Relaxed crystal structures

Mg2NiIr2Si (Cmcm), relaxed in r2SCAN:
{"group": "Cmcm", "cell": {"a": 5.423, "b": 8.68, "c": 7.388}, "sites": [["Mg", "8f", 0, 0.3305, 0.0657], ["Si", "4a", 0, 0, 0], ["Ni", "4c", 0, 0.8255, 0.25], ["Ir", "8g", 0.2578, 0.079, 0.25]]}

MgIrZn (Imma), relaxed in r2SCAN:
{"group": "Imma", "cell": {"a": 4.922, "b": 5.492, "c": 6.952}, "sites": [["Mg", "4e", 0, 0.25, 0.6381], ["Ir", "4a", 0, 0, 0], ["Zn", "4c", 0.25, 0.25, 0.25]]}

MgNiIr (Imma), relaxed in PBEsol:
{"group": "Imma", "cell": {"a": 4.795, "b": 5.092, "c": 7.053}, "sites": [["Mg", "4e", 0, 0.25, 0.6259], ["Ir", "4a", 0, 0, 0], ["Ni", "4c", 0.25, 0.25, 0.25]]}

Mg2NiIr2Ga (Cmcm), relaxed in r2SCAN:
{"group": "Cmcm", "cell": {"a": 5.444, "b": 8.652, "c": 7.687}, "sites": [["Mg", "8f", 0, 0.3318, 0.0675], ["Ga", "4a", 0, 0, 0], ["Ni", "4c", 0, 0.83, 0.25], ["Ir", "8g", 0.2657, 0.0849, 0.25]]}

MgIrCu (Imma), relaxed in PBEsol:
{"group": "Imma", "cell": {"a": 4.844, "b": 5.173, "c": 7.127}, "sites": [["Mg", "4e", 0, 0.25, 0.6295], ["Ir", "4a", 0, 0, 0], ["Cu", "4c", 0.25, 0.25, 0.25]]}

MgNiIr (Cmcm), relaxed in PBEsol:
{"group": "Cmcm", "cell": {"a": 4.799, "b": 8.652, "c": 8.233}, "sites": [["Mg", "8f", 0, 0.3337, 0.064], ["Ir", "4a", 0, 0, 0], ["Ir", "4c", 0, 0.8262, 0.25], ["Ni", "8g", 0.2529, 0.0863, 0.25]]}

MgNiIr (Cmcm), relaxed in r2SCAN:
{"group": "Cmcm", "cell": {"a": 4.802, "b": 8.674, "c": 8.271}, "sites": [["Mg", "8f", 0, 0.3337, 0.0641], ["Ir", "4a", 0, 0, 0], ["Ir", "4c", 0, 0.8254, 0.25], ["Ni", "8g", 0.2531, 0.0859, 0.25]]}

MgCoIr (Cmcm), relaxed in PBEsol:
{"group": "Cmcm", "cell": {"a": 4.755, "b": 8.621, "c": 8.242}, "sites": [["Mg", "8f", 0, 0.3329, 0.0662], ["Ir", "4a", 0, 0, 0], ["Ir", "4c", 0, 0.82, 0.25], ["Co", "8g", 0.2559, 0.0808, 0.25]]}

MgCoIr (Cmcm), relaxed in r2SCAN:
{"group": "Cmcm", "cell": {"a": 4.735, "b": 8.743, "c": 8.423}, "sites": [["Mg", "8f", 0, 0.3316, 0.0629], ["Ir", "4a", 0, 0, 0], ["Ir", "4c", 0, 0.8226, 0.25], ["Co", "8g", 0.2581, 0.0794, 0.25]]}

Mg2CoNiIr2 (Ama2), relaxed in r2SCAN:
{"group": "Ama2", "cell": {"a": 8.318, "b": 8.661, "c": 4.824}, "sites": [["Mg", "8c", 0.0634, 0.3327, 0], ["Ir", "4a", 0, 0, 0.0061], ["Ir", "4b", 0.25, 0.8218, -0.006], ["Co", "4b", 0.25, 0.0827, 0.2425], ["Ni", "4b", 0.25, 0.0806, 0.7374]]}

Mg2CoNiIr2 (Ama2), relaxed in r2SCAN:
{"group": "Ama2", "cell": {"a": 8.319, "b": 8.53, "c": 4.908}, "sites": [["Mg", "8c", 0.0634, 0.334, 0], ["Ir", "4a", 0, 0, -0.0126], ["Ni", "4b", 0.25, 0.8307, 0.0015], ["Ir", "4b", 0.25, 0.0864, 0.2612], ["Co", "4b", 0.25, 0.0845, 0.7462]]}

Mg2CoNiIr2 (Cmcm), relaxed in r2SCAN:
{"group": "Cmcm", "cell": {"a": 5.199, "b": 8.528, "c": 7.891}, "sites": [["Mg", "8f", 0, 0.3299, 0.0655], ["Co", "4a", 0, 0, 0], ["Ni", "4c", 0, 0.8308, 0.25], ["Ir", "8g", 0.2585, 0.0824, 0.25]]}
